Relaxed structures: amorphous SiO2/HfO2 with an oxide layer of 75% W and 25% Zr

Each slab has the added oxide between SiO2 below and HfO2 above. Learned potentials melted, quenched and relaxed it. DFT then relaxed only its middle, for up to 12 steps.

A slab (Hf24O118Si24W6Zr2), relaxed in r2SCAN:
174
Lattice="10.5 0 0 0 10.5 0 0 0 31" pbc="T T F"
O 3.78 10.468 5.449
O 1.109 0.936 5.528
O 9.047 0.356 5.739
O 6.567 9.819 5.708
O 8.426 7.992 5.867
Si 2.573 0.771 6.209
Si 8.095 9.594 6.24
Si 10.237 1.318 6.363
O 10.096 2.97 6.373
O 6.473 6.124 6.365
Si 5.128 10.182 6.373
O 3.135 2.263 6.547
O 8.878 5.301 6.612
Si 7.968 6.648 6.722
O 5.051 3.951 6.893
O 5.435 1.147 7.055
Si 4.541 2.48 7.344
Si 9.962 4.317 7.336
O 4.681 8.892 7.259
Si 5.628 5.337 7.516
O 0.673 5.413 7.615
O 2.347 10.496 7.645
O 10.433 0.871 7.918
O 8.275 9.634 7.853
O 2.32 7.533 8.034
O 4.578 6.407 8.123
O 7.896 7.128 8.291
Si 3.906 7.888 8.272
Si 0.96 6.769 8.509
O 10.276 7.886 8.496
Si 1.273 0.52 8.749
O 6.603 4.826 8.714
O 9.624 3.639 8.782
Si 8.754 8.41 8.805
O 4.354 2.448 8.95
O 1.79 1.971 9.311
O 2.968 4.334 9.85
O 4.337 8.267 9.784
Si 3.093 2.721 9.875
O 1.267 6.299 10.057
Si 7.134 5.225 10.163
O 1.046 10.133 10.158
Si 9.089 3.976 10.253
O 8.76 5.61 10.278
O 8.296 8.885 10.307
O 7.515 3.686 10.676
Si 2.421 5.481 10.842
O 6.082 6.226 10.824
Si 4.883 7.327 11.012
O 10.06 3.122 11.17
O 6.017 0.663 11.272
O 3.552 2.062 11.264
O 3.575 6.457 11.453
Zr 7.107 9.631 11.812
Si 0.737 10.069 11.82
Si 4.922 1.629 12.007
O 5.592 8.418 11.973
O 10.035 0.653 12.126
O 1.855 4.567 12.053
O 0.262 8.549 12.31
O 5.652 3.027 12.417
Si 9.779 2.235 12.499
O 1.942 0.114 12.762
O 8.207 2.199 12.85
O 8.603 6.954 12.987
O 4.385 0.819 13.302
Si 6.962 3.085 13.356
Si 10.186 7.395 13.384
O 0.085 3.05 13.612
O 7.458 4.579 13.656
O 0.526 6.027 13.672
O 7.406 10.191 13.788
Si 2.853 0.931 13.878
O 2.534 2.586 13.911
W 1.641 4.273 13.868
Si 7.594 6.152 14.023
O 6.116 6.777 14.129
O 3.066 5.196 14.419
O 6.449 2.204 14.652
O 9.883 8.214 14.777
O 2.819 0.28 15.329
W 6.897 0.539 15.36
Zr 4.551 6.607 15.382
O 8.323 6.273 15.501
O 3.072 7.931 15.466
O 1.066 4.053 15.732
O 5.385 10.474 16.018
O 7.85 9.325 16.298
O 5.136 5.05 16.438
W 8.913 7.832 16.383
O 7.865 1.404 16.576
Hf 3.511 9.377 16.68
O 5.225 8.012 16.797
O 10.411 7.825 17.304
W 1.382 4.173 17.494
O 1.585 5.928 17.605
O 1.7 9.929 17.594
O 1.371 2.087 17.807
O 7.909 7.285 17.88
Hf 5.405 4.033 18.039
O 5.599 2.018 18.096
O 9.544 0.757 18.181
O 3.093 3.921 18.28
O 10.317 4.111 18.293
Hf 6.443 8.62 18.262
O 7.412 3.904 18.456
W 0.751 0.587 18.573
O 3.063 8.033 18.552
Hf 7.789 1.772 18.671
O 4.539 10.02 18.668
Hf 1.206 7.53 18.954
O 6.99 10.423 18.999
O 0.049 9.246 19.496
O 5.006 5.094 19.646
W 5.148 1.022 19.818
Hf 8.762 4.704 19.835
O 10.206 6.174 19.832
O 5.733 7.709 19.843
O 3.854 2.225 20.116
O 9.11 2.649 20.064
O 1.153 1.029 20.325
Hf 3.245 4.211 20.419
O 2.248 6.045 20.36
Hf 3.933 8.637 20.37
O 6.576 1.863 20.48
O 7.48 5.617 20.93
O 1.999 8.585 20.971
O 4.601 10.408 21.186
O 1.537 3.764 21.334
Hf 5.65 6.028 21.423
Hf 0.019 2.408 21.502
Hf 0.267 9.387 21.497
Hf 0.639 5.827 21.592
O 9.691 4.344 21.867
O 9.779 0.614 22.034
O 4.413 4.467 21.991
O 4.41 7.535 21.988
O 10.04 7.626 22.004
O 0.481 2.435 23.649
O 0.484 5.931 23.648
O 0.483 9.433 23.649
O 5.734 2.436 23.655
O 5.733 5.937 23.656
O 5.736 9.432 23.654
O 8.454 2.437 23.843
O 3.206 5.939 23.85
O 8.456 5.939 23.842
O 8.458 9.437 23.843
O 3.208 2.438 23.851
O 3.206 9.44 23.851
Hf 4.322 0.688 24.143
Hf 9.571 0.688 24.131
Hf 4.322 4.19 24.14
Hf 9.57 4.187 24.129
Hf 4.32 7.69 24.142
Hf 9.572 7.687 24.13
Hf 1.735 2.437 25.236
Hf 6.988 2.435 25.237
Hf 1.734 5.935 25.236
Hf 6.989 5.938 25.237
Hf 1.733 9.436 25.237
Hf 6.99 9.434 25.237
O 0.442 0.687 25.604
O 5.696 0.686 25.612
O 0.441 4.188 25.604
O 5.694 4.19 25.612
O 0.44 7.687 25.604
O 5.694 7.692 25.611
O 2.882 0.688 25.666
O 8.137 0.686 25.659
O 2.882 4.188 25.664
O 8.135 4.188 25.656
O 2.88 7.688 25.665
O 8.137 7.686 25.66

A slab (Hf24O118Si24W6Zr2), relaxed in r2SCAN:
174
Lattice="10.5 0 0 0 10.5 0 0 0 30" pbc="T T F"
O 0.8 4.905 5.091
O 2.121 7.28 5.075
O 0.813 2.128 5.436
O 10.127 7.461 5.446
O 3.674 9.359 5.38
O 4.831 1.484 5.484
O 3.021 3.514 5.552
Si 0.868 6.426 5.659
O 6.137 9.443 5.715
Si 1.425 3.586 5.839
O 0.05 10.174 5.849
Si 3.241 7.932 6.047
Si 4.831 10.38 5.958
Si 4.372 2.923 6.24
O 5.405 4.219 6.225
O 4.287 6.705 6.231
Si 9.913 8.779 6.399
O 6.742 6.724 6.468
Si 0.687 0.964 6.586
O 8.355 8.876 6.629
Si 6.857 8.357 6.711
Si 5.452 5.758 6.838
O 2.126 0.716 7.329
O 1.055 6.288 7.277
O 1.073 3.748 7.415
O 2.691 8.242 7.564
O 4.603 10.493 7.551
O 10.264 1.556 7.81
O 4.023 2.496 7.783
O 0.096 8.623 7.862
Si 3.498 0.993 8.181
Si 1.317 7.613 8.167
O 6.269 8.581 8.197
O 5.309 5.519 8.445
Si 0.381 2.865 8.569
O 9.605 3.749 9.086
O 6.98 4.026 9.585
Si 6.586 9.224 9.637
O 3.492 0.518 9.717
O 1.573 7.116 9.665
O 1.241 2.516 9.86
Si 5.921 5.2 9.916
O 8.074 8.591 9.87
O 6.783 0.293 10.096
Si 8.438 3.669 10.184
O 5.197 8.898 10.418
O 8.347 2.189 10.759
O 6.763 6.316 10.804
O 0.232 8.899 10.84
Si 3.988 9.904 10.82
O 4.764 4.783 10.992
Si 1.529 7.97 11.035
Si 9.149 8.797 11.065
O 2.767 8.943 11.193
Si 7.69 0.854 11.347
O 8.752 4.757 11.365
Si 1.171 2.775 11.465
O 1.1 4.393 11.719
O 8.793 10.217 11.703
Si 8.03 6.134 11.827
O 2.499 2.049 11.918
O 8.989 7.416 11.892
O 4.397 0.216 12.144
O 10.438 2.214 12.313
O 1.514 6.939 12.276
Si 4.531 4.32 12.53
O 4.783 2.749 12.649
O 7.095 1.162 12.817
Si 3.736 1.528 12.802
Si 1.659 5.436 12.801
O 3.142 4.899 13.098
O 7.76 5.968 13.427
O 5.591 4.83 13.667
O 6.973 9.007 13.851
Zr 9.679 2.333 14.13
O 0.797 5.431 14.246
O 3.197 1.284 14.263
W 7.257 0.07 14.474
O 9.086 0.536 14.48
O 3.931 7.051 14.517
O 8.054 3.525 14.597
W 6.976 5.028 14.822
O 5.707 0.894 15.078
O 0.659 2.558 15.317
O 1.534 9.962 15.477
O 6.311 6.393 15.816
Hf 2.173 1.317 15.893
O 8.799 5.547 15.899
W 0.007 5.955 15.852
W 4.413 7.245 16.133
O 0.06 7.686 16.101
O 6.004 3.913 16.218
O 3.397 3.058 16.341
O 5.247 8.813 16.313
O 7.514 10.245 16.334
O 2.846 7.817 16.875
Hf 5.676 0.145 16.976
O 3.578 0.393 17.212
Zr 1.272 9.156 17.153
O 0.716 5.324 17.335
O 4.272 5.645 17.255
W 4.631 3.675 17.408
O 0.84 0.697 17.538
O 5.225 2.091 18.212
O 3.261 4.021 18.844
O 10.107 9.528 18.826
O 5.865 4.526 19.032
O 5.843 7.124 19.046
O 9.177 7.091 18.992
O 5.562 9.969 18.958
O 9.395 1.65 19.052
O 2.287 9.547 19.1
O 9.192 4.566 19.216
O 2.103 1.656 19.311
O 2.239 6.686 19.278
Hf 3.814 0.507 19.351
W 0.371 0.734 19.375
Hf 0.318 5.935 19.425
Hf 4.141 5.945 19.443
Hf 7.525 5.952 19.484
Hf 9.229 8.628 20.535
Hf 5.881 8.66 20.548
O 7.403 2.139 20.644
Hf 9.119 3.108 20.596
Hf 2.371 3.223 20.61
Hf 5.815 3.212 20.648
O 4.136 2.062 20.726
Hf 2.307 8.308 20.679
O 0.451 2.141 20.864
O 0.787 4.67 20.907
O 0.42 7.426 20.856
O 4.118 7.408 20.857
O 7.548 7.352 20.888
O 7.589 9.821 21.014
O 0.445 10.077 21.02
O 4.04 4.688 21.086
O 7.463 4.677 21.084
O 3.994 9.879 21.053
O 2.295 3.539 22.694
O 5.792 3.541 22.696
O 9.293 3.536 22.698
O 2.294 8.787 22.71
O 5.792 8.789 22.71
O 9.293 8.785 22.708
O 2.294 0.813 22.897
O 5.797 0.814 22.899
O 9.294 0.808 22.902
O 2.293 6.066 22.895
O 5.799 6.065 22.899
O 9.296 6.063 22.895
Hf 0.544 4.951 23.18
Hf 4.045 4.953 23.18
Hf 7.546 4.951 23.183
Hf 0.546 10.199 23.193
Hf 4.044 10.201 23.193
Hf 7.543 10.199 23.195
Hf 2.296 2.29 24.279
Hf 5.795 2.289 24.28
Hf 9.295 2.285 24.282
Hf 2.295 7.532 24.289
Hf 5.796 7.534 24.291
Hf 9.296 7.532 24.289
O 0.545 1.141 24.712
O 4.045 1.142 24.71
O 7.545 1.14 24.715
O 0.547 3.58 24.651
O 4.041 3.581 24.651
O 7.541 3.578 24.652
O 0.544 6.385 24.711
O 4.045 6.386 24.709
O 7.55 6.385 24.713
O 0.545 8.827 24.665
O 4.043 8.827 24.665
O 7.54 8.825 24.666

A slab (Hf24O118Si24W6Zr2), relaxed in r2SCAN:
174
Lattice="10.5 0 0 0 10.5 0 0 0 30" pbc="T T F"
O 8.537 1.519 5.064
O 7.627 9.33 5.1
O 7.318 6.586 5.166
O 8.149 4.062 5.338
O 9.685 7.836 5.296
O 0.241 3.421 5.406
O 1.026 5.926 5.57
Si 9.214 2.897 5.723
O 5.529 4.662 5.71
Si 8.112 7.9 5.73
Si 7.677 0.293 5.794
Si 7.079 5.138 5.9
O 2.837 4.144 5.958
Si 0.442 7.311 6.148
O 6.146 0.677 6.228
Si 1.261 4.443 6.207
O 1.574 8.473 6.414
Si 4.309 4.074 6.636
O 4.557 2.524 6.949
O 8.451 0.153 7.212
O 9.367 2.627 7.321
O 7.882 7.853 7.351
Si 5.653 1.527 7.547
O 7.405 5.312 7.492
O 10.353 6.924 7.599
O 3.285 7.091 7.712
O 0.984 4.418 7.827
Si 2.449 8.462 7.798
Si 8.473 1.536 8.081
O 4.376 4.827 8.071
O 3.362 9.729 8.146
O 7.002 2.208 8.15
Si 7.291 6.694 8.34
O 5.745 7.101 8.488
Si 0.206 5.588 8.614
Si 4.351 6.326 8.647
O 5.068 0.86 8.877
O 1.358 8.667 8.991
O 9.103 1.181 9.516
O 9.644 4.739 9.528
Si 3.906 10.448 9.48
O 1.183 6.212 9.734
O 7.878 6.776 9.822
O 3.983 6.465 10.203
Si 0.978 7.746 10.228
O 2.77 0.78 10.309
O 4.605 9.416 10.526
O 9.991 7.966 10.739
Si 8.897 1.297 11.108
Si 9.686 4.336 11.127
Si 8.677 7.139 11.178
O 8.902 2.924 11.404
O 2.035 7.938 11.411
O 7.574 0.443 11.537
Si 3.3 6.923 11.589
O 3.141 2.913 11.749
O 0.7 4.085 11.677
O 10.016 0.434 11.928
Si 2.818 1.308 11.862
O 9.038 5.677 11.851
O 7.935 8.206 12.134
O 2.805 5.566 12.246
Si 4.59 9.391 12.16
Si 2.183 4.097 12.327
O 3.778 0.229 12.606
O 4.2 7.856 12.554
Si 7.5 9.708 12.632
O 1.577 1.354 12.875
O 5.947 9.576 12.956
O 5.289 4.561 13.145
Si 0.222 0.654 13.39
O 2.142 3.931 13.948
O 7.041 2.679 14.006
O 8.154 10.168 14.028
O 9.829 1.699 14.25
O 0.596 9.871 14.352
W 5.862 3.937 14.611
Zr 8.112 1.322 15.145
O 3.938 5.747 15.303
O 4.429 3.19 15.592
W 2.534 4.763 15.551
O 6.592 5.309 15.554
O 1.189 5.965 15.584
O 3.223 9.841 15.71
O 5.922 0.248 15.937
O 1.464 3.036 16.105
Hf 1.261 9.447 16.165
O 6.772 2.671 16.459
O 5.245 8.153 16.596
W 4.687 9.823 16.739
O 9.249 2.142 16.765
O 8.342 10.254 16.791
O 0.862 0.618 17.04
O 10.191 8.245 17.069
O 3.96 1.237 17.405
W 0.404 2.454 17.377
Zr 6.045 6.257 17.35
O 2.221 7.971 17.403
W 5.312 2.556 17.465
O 2.582 4.868 17.467
Hf 0.966 6.347 17.627
O 10.439 4.405 17.72
O 7.523 7.76 17.711
O 5.145 4.332 17.85
W 8.722 9.036 17.953
O 7.45 5.353 18.346
O 6.336 1.668 18.747
O 4.601 9.734 18.74
O 1.69 2.36 18.838
O 4.584 6.579 18.838
O 10.015 6.448 19.139
O 9.817 2.575 19.214
Hf 8.976 4.582 19.209
O 9.816 10.052 19.174
O 4.209 2.804 19.342
O 2.059 9.821 19.259
O 2.093 6.353 19.386
O 7.436 9.722 19.422
Hf 3.112 1.008 19.452
Hf 3.596 4.815 19.451
Hf 3.233 8.103 19.459
Hf 8.338 1.176 19.822
O 7.621 3.277 20.183
O 1.989 4.331 20.712
Hf 5.834 9.87 20.704
Hf 0.748 2.8 20.796
Hf 5.806 2.762 20.773
Hf 0.629 9.774 20.801
Hf 0.617 6.466 20.866
O 4.517 0.927 21.03
O 1.885 8.117 21.032
O 4.561 8.367 21.05
O 1.835 1.1 21.054
O 4.744 4.49 21.118
O 9.889 4.619 21.126
O 7.008 1.011 21.26
O 9.769 1.041 21.265
O 9.897 8.1 21.264
O 0.497 2.808 22.889
O 5.745 2.813 22.868
O 0.496 6.313 22.892
O 5.743 6.317 22.871
O 0.497 9.815 22.89
O 5.742 9.824 22.867
O 3.216 2.815 23.072
O 8.47 2.81 23.076
O 3.213 6.317 23.069
O 8.47 6.314 23.079
O 3.213 9.816 23.07
O 8.47 9.812 23.074
Hf 4.33 8.068 23.35
Hf 4.333 1.066 23.351
Hf 9.588 1.062 23.371
Hf 4.331 4.566 23.352
Hf 9.585 4.561 23.374
Hf 9.586 8.064 23.373
Hf 1.752 2.812 24.471
Hf 6.993 2.811 24.457
Hf 1.752 6.314 24.471
Hf 6.993 6.314 24.458
Hf 1.752 9.814 24.472
Hf 6.993 9.815 24.456
O 0.457 1.066 24.848
O 5.7 1.07 24.828
O 0.455 4.563 24.848
O 5.7 4.568 24.825
O 0.456 8.065 24.848
O 5.7 8.073 24.821
O 2.901 1.063 24.888
O 8.143 1.06 24.89
O 2.899 4.566 24.886
O 8.139 4.561 24.889
O 2.9 8.064 24.887
O 8.14 8.065 24.891

A slab (Hf24O118Si24W6Zr2), relaxed in r2SCAN:
174
Lattice="10.5 0 0 0 10.5 0 0 0 30" pbc="T T F"
O 0.289 7.352 5.085
O 8.168 8.371 5.083
O 7.539 0.433 5.243
O 5.524 9.154 5.215
O 8.546 5.795 5.293
O 2.95 8.216 5.29
O 7.878 3.098 5.619
Si 9.219 7.242 5.618
Si 7.068 9.426 5.685
O 3.415 0.221 5.945
Si 4.06 9.236 5.944
O 9.895 1.526 6.012
O 10.325 4.081 5.99
Si 1.636 7.568 6.011
Si 8.265 1.59 6.12
O 1.94 2.366 6.138
Si 8.732 4.411 6.111
Si 0.412 2.685 6.555
O 2.099 6.208 6.784
Si 2.875 1.327 6.989
O 9.375 7.399 7.235
O 1.203 8.597 7.201
O 7.112 9.356 7.317
O 4.313 8.902 7.495
O 4.19 2.051 7.635
O 7.849 1.303 7.699
O 8.316 4.594 7.655
O 9.588 9.929 7.949
Si 10.303 8.498 7.998
O 1.874 0.763 8.179
O 0.317 2.795 8.184
O 5.764 4.244 8.184
O 3.12 4.274 8.209
Si 2.657 5.803 8.259
Si 8.041 10.284 8.284
Si 4.426 3.384 8.538
O 3.954 6.67 8.714
Si 7.231 4.529 8.833
Si 4.149 8.257 8.939
Si 0.929 1.673 9.178
O 1.513 5.972 9.382
O 10.441 8.083 9.539
O 7.463 5.918 9.658
O 2.842 8.839 9.71
O 7.787 9.953 9.837
O 7.468 3.342 9.919
O 5.404 8.639 9.887
O 10.181 1.11 10.068
O 4.474 3.039 10.109
O 1.966 2.134 10.353
Si 0.623 6.872 10.379
O 4.903 0.563 10.876
O 9.939 5.914 10.927
Si 8.323 6.129 11.035
Si 2.545 8.841 11.32
Si 8.008 9.304 11.336
Si 5.233 9.507 11.263
Si 4.769 2.09 11.357
O 8.194 7.698 11.423
Si 7.477 3.353 11.548
O 1.508 7.61 11.536
Si 9.734 1.189 11.651
O 1.974 10.3 11.704
Si 1.99 1.406 11.809
O 8.612 2.296 11.976
O 7.781 4.9 12.002
O 4 8.81 12.047
O 9.184 10.196 12.017
O 6.049 2.738 12.101
O 6.597 9.542 12.102
O 3.441 2.02 12.436
O 0.55 1.68 12.5
O 2.823 7.187 13.935
O 2.604 4.321 14.133
Hf 3.826 2.696 14.713
O 5.298 3.914 14.822
O 1.803 1.827 15.047
W 2.6 5.892 15.021
O 8.413 7.584 14.961
O 4.76 0.941 15.221
O 1.01 6.152 15.885
O 3.987 5.819 16.132
O 9.658 2.523 16.343
O 0.045 10.294 16.307
W 0.621 1.495 16.35
O 6.683 2.373 16.504
O 9.121 5.309 16.509
W 8.378 6.975 16.547
O 4.053 2.856 16.748
Hf 5.461 4.476 16.792
W 5.468 0.971 16.933
O 6.521 6.518 16.917
O 5.969 9.762 16.872
O 1.626 4.154 17.283
O 10.032 7.431 17.419
O 4.288 7.989 17.539
W 0.391 5.357 17.615
O 7.867 8.454 17.714
O 1.569 1.705 17.809
Zr 8.157 2.59 18.006
W 5.88 8.073 18.113
Hf 9.958 9.413 18.152
O 4.258 0.894 18.305
O 6.841 4.227 18.373
O 4.319 4.606 18.521
O 9.428 0.941 18.579
O 6.693 1.135 18.588
O 9.823 4.145 18.616
Zr 3.181 2.815 18.702
O 1.282 9.423 18.808
O 1.288 6.194 18.903
O 5.754 9.294 19.542
O 5.804 6.81 19.569
O 8.998 6.314 19.883
O 9.201 9.379 20.02
O 2.534 1.276 20.148
O 8.088 2.668 20.071
Hf 5.607 4.645 20.137
O 2.261 3.932 20.152
Hf 5.621 0.834 20.339
O 4.928 2.726 20.251
Hf 9.134 4.412 20.588
O 3.318 7.842 20.58
Hf 2.067 9.525 20.566
Hf 9.14 0.928 20.65
Hf 2.12 6.198 20.804
O 10.299 2.655 21.003
O 0.815 7.925 21.136
Hf 9.21 7.715 21.151
Hf 5.391 8.077 21.233
Hf 1.664 2.477 21.35
O 7.296 0.378 21.363
O 7.283 4.888 21.38
O 4.033 5.39 21.374
O 4.175 10.114 21.38
O 0.509 0.187 21.459
O 0.377 5.205 21.488
O 7.29 8.097 21.589
O 2.138 1.324 23.042
O 5.635 1.321 23.041
O 9.138 1.319 23.04
O 2.131 6.572 23.036
O 5.637 6.57 23.038
O 9.14 6.569 23.038
O 2.136 4.046 23.232
O 5.638 4.044 23.232
O 9.137 4.041 23.227
O 2.138 9.298 23.233
O 5.637 9.294 23.23
O 9.137 9.293 23.229
Hf 0.386 5.163 23.52
Hf 3.887 5.162 23.52
Hf 7.389 5.161 23.521
Hf 0.388 10.414 23.523
Hf 3.888 10.415 23.524
Hf 7.388 10.412 23.523
Hf 2.136 2.578 24.625
Hf 5.637 2.576 24.623
Hf 9.137 2.577 24.622
Hf 2.135 7.826 24.621
Hf 5.636 7.827 24.62
Hf 9.137 7.826 24.621
O 0.387 1.286 24.996
O 3.888 1.287 24.997
O 7.387 1.285 24.992
O 0.385 3.728 25.049
O 3.886 3.728 25.05
O 0.386 6.535 24.994
O 3.883 6.536 24.988
O 7.389 6.535 24.99
O 3.887 8.976 25.05
O 7.386 8.976 25.049
O 7.388 3.727 25.05
O 0.386 8.977 25.05

A slab (Hf24O118Si24W6Zr2), relaxed in r2SCAN:
174
Lattice="10.5 0 0 0 10.5 0 0 0 30" pbc="T T F"
O 8.62 4.161 5.008
O 5.714 4.137 5.201
O 0.747 5.16 5.166
O 2.702 7.331 5.294
O 5.277 7.773 5.48
O 3.892 2.138 5.628
O 7.341 6.293 5.618
Si 7.195 4.681 5.679
Si 10.064 4.243 5.828
O 3.81 9.864 5.806
O 3.202 4.806 5.917
Si 2.022 5.938 5.883
Si 3.845 8.242 6.048
Si 4.367 3.67 6.051
O 0.061 2.708 6.177
Si 6.628 7.547 6.334
O 7.486 8.92 6.266
O 9.301 0.423 6.447
Si 3.911 0.792 6.586
Si 8.727 9.537 7.098
O 7.202 4.192 7.217
O 9.757 8.275 7.18
Si 9.943 1.676 7.301
O 9.688 4.899 7.279
O 1.394 6.51 7.266
O 2.667 0.768 7.597
O 5.21 1.019 7.582
O 4.679 3.568 7.64
O 3.847 7.892 7.652
O 6.277 7.185 7.901
Si 0.535 7.675 7.986
Si 8.517 4.153 8.136
O 1.433 8.998 8.23
O 8.979 2.593 8.253
O 0.371 0.977 8.433
O 8.257 10.079 8.548
Si 1.675 0.043 8.634
Si 5.148 2.332 8.569
Si 4.896 7.31 8.759
O 6.536 2.617 9.361
O 8.212 4.987 9.445
O 0.078 7.026 9.398
O 4.902 8.754 9.602
O 4.092 2.077 9.789
O 4.401 6.214 9.824
O 2.491 10.361 10.018
Si 8.27 9.919 10.187
Si 3.753 9.429 10.523
O 7.406 8.61 10.673
O 7.71 0.8 10.825
O 2.021 5.789 10.8
Si 0.516 6.391 10.823
Si 7.05 2.268 10.878
O 9.759 9.704 10.861
Si 8.493 4.91 11.027
Si 3.394 6.564 11.094
O 10.07 5.154 11.232
O 3.075 8.149 11.232
Si 4.345 1.579 11.317
O 8.017 3.425 11.464
O 4.521 10.476 11.486
O 7.691 6.131 11.7
O 5.726 2.244 11.832
O 0.433 7.563 11.922
Si 7.462 7.7 12.04
O 3.062 1.992 12.205
Si 10.086 8.898 12.262
O 4.035 6.165 12.506
O 0.375 2.967 12.864
O 6.091 7.718 12.882
O 8.662 8.392 12.875
O 0.346 9.729 13.415
W 1.897 2.585 13.513
Si 4.911 6.927 13.64
O 2.622 4.024 14.153
O 4.194 8.173 14.47
O 5.166 5.737 14.702
O 7.959 6.663 14.846
O 1.666 1.447 14.946
Zr 0.345 9.903 15.404
O 5.554 0.015 15.531
O 9.394 0.848 15.48
O 10.154 5.228 15.574
O 5.177 3.091 15.85
W 4.198 9.354 15.905
O 2.379 9.734 15.932
W 4.233 4.735 16.013
O 9.94 8.246 15.986
O 2.673 5.787 16.058
W 9.086 6.584 16.118
O 7.844 2.878 16.642
O 2.856 3.4 16.8
Hf 5.969 1.591 16.89
O 0.203 2.861 16.917
Zr 1.2 4.756 16.925
Hf 2.191 1.535 17.025
W 9.18 1.791 17.029
O 4.649 8.392 17.224
O 4.019 0.654 17.348
O 0.481 0.389 17.434
O 4.935 5.407 17.378
O 7.692 0.516 17.494
O 7.968 6.271 17.508
O 0.252 6.224 17.837
O 5.801 1.807 18.895
O 2.231 1.815 19.045
O 9.301 1.805 19.007
O 1.636 4.463 19.076
O 6.146 4.508 19.305
O 9.37 4.515 19.403
O 2.055 6.991 19.387
O 2.305 9.825 19.433
O 5.773 9.835 19.436
Hf 7.69 5.691 19.479
O 9.279 9.828 19.46
Hf 0.546 0.496 19.643
Hf 4.04 0.524 19.57
Hf 7.515 0.495 19.609
O 9.443 6.97 19.657
W 0.59 6.035 19.756
O 7.275 7.345 20.602
Hf 2.327 3.357 20.733
O 4.038 2.084 20.798
Hf 5.723 3.381 20.797
O 0.539 2.107 20.945
O 7.516 2.071 20.889
Hf 9.258 3.194 20.865
O 4.109 7.389 20.932
Hf 2.394 8.38 20.903
Hf 9.259 8.489 20.944
Hf 5.685 8.485 20.965
O 3.975 4.488 21.307
O 0.622 4.725 21.297
O 0.595 7.296 21.29
O 0.503 9.83 21.331
O 4.016 9.923 21.349
O 7.633 4.612 21.366
O 7.565 9.823 21.364
O 2.292 3.468 22.989
O 5.791 3.473 22.986
O 9.299 3.468 22.989
O 2.295 8.717 22.997
O 5.794 8.722 22.994
O 9.303 8.717 22.997
O 2.291 0.745 23.192
O 5.793 0.747 23.186
O 9.295 0.744 23.191
O 2.294 5.996 23.19
O 5.795 6 23.182
O 9.296 5.997 23.186
Hf 0.545 4.883 23.474
Hf 4.045 4.885 23.47
Hf 7.544 4.886 23.47
Hf 0.545 10.132 23.483
Hf 4.041 10.134 23.479
Hf 7.543 10.134 23.478
Hf 2.292 2.223 24.577
Hf 5.792 2.223 24.571
Hf 9.293 2.22 24.575
Hf 2.295 7.468 24.581
Hf 5.796 7.47 24.576
Hf 9.298 7.467 24.58
O 4.042 3.518 24.945
O 7.541 3.517 24.941
O 0.541 1.075 25.005
O 4.043 1.077 25.001
O 7.541 1.077 24.999
O 0.542 3.516 24.95
O 0.544 6.322 25.002
O 4.048 6.323 24.998
O 7.545 6.323 24.997
O 0.548 8.764 24.959
O 4.043 8.766 24.953
O 7.546 8.765 24.95
